Relaxed structures from a DFT study of the gas-phase ligand exchange Cu(Me-amd) + Zn(C2H5)2 → Cu(C2H5) + Zn(Me-amd)(C2H5); Me-amd: N,N'-dimethylacetamidinate

They can include metastable forms and fragments. Learned potentials proposed many of the starting structures.

An intermediate (8 C, 1 Cu, 19 H, 2 N and 1 Zn atoms, singlet), relaxed in ωB97X-D3(BJ):
31
pbc="F F F"
Cu 0.085 -1.171 1.356
C -1.21 0.54 -2.323
H -2.285 0.776 -2.422
H -0.903 -0.015 -3.227
H -0.668 1.496 -2.329
N -0.896 -0.171 -1.088
C -1.451 -1.368 -0.873
C -2.398 -1.923 -1.915
H -2.797 -2.906 -1.646
H -3.243 -1.233 -2.062
H -1.883 -2.011 -2.883
N -1.172 -2.044 0.23
C -1.777 -3.34 0.493
H -1.507 -4.102 -0.26
H -2.879 -3.295 0.556
H -1.416 -3.707 1.465
Zn 0.344 0.852 0.129
C 1.38 0.064 2.146
H 1.124 1.082 2.486
H 1.278 -0.537 3.08
C 2.846 0.013 1.683
H 3.156 -1.013 1.429
H 3.016 0.625 0.781
H 3.544 0.386 2.454
C 0.99 2.688 -0.249
H 0.147 3.267 -0.671
H 1.732 2.632 -1.067
C 1.591 3.451 0.938
H 1.936 4.465 0.663
H 2.459 2.924 1.368
H 0.861 3.574 1.757

An intermediate (8 C, 1 Cu, 19 H, 2 N and 1 Zn atoms, singlet), relaxed in ωB97X-D3(BJ):
31
pbc="F F F"
Cu -0.021 -0.581 1.697
C -2.362 -2.434 1.747
H -2.337 -3.453 1.321
H -1.977 -2.505 2.774
H -3.418 -2.118 1.819
N -1.539 -1.491 1.005
C -1.791 -1.211 -0.264
C -2.936 -1.871 -1.001
H -3.512 -2.554 -0.368
H -2.551 -2.438 -1.861
H -3.62 -1.107 -1.399
N -1.029 -0.333 -0.923
C -1.321 -0.061 -2.327
H -1.24 -0.96 -2.964
H -2.326 0.37 -2.481
H -0.594 0.671 -2.704
Zn 0.523 0.737 -0.209
C 1.503 2.096 -1.271
H 0.763 2.661 -1.867
H 2.124 1.568 -2.019
C 2.376 3.075 -0.477
H 2.898 3.803 -1.125
H 3.152 2.553 0.107
H 1.781 3.66 0.245
C 1.573 0.527 1.938
H 1.574 1.627 1.86
H 1.44 0.361 3.033
C 2.943 -0.034 1.516
H 3.777 0.427 2.074
H 3.002 -1.122 1.678
H 3.146 0.136 0.445
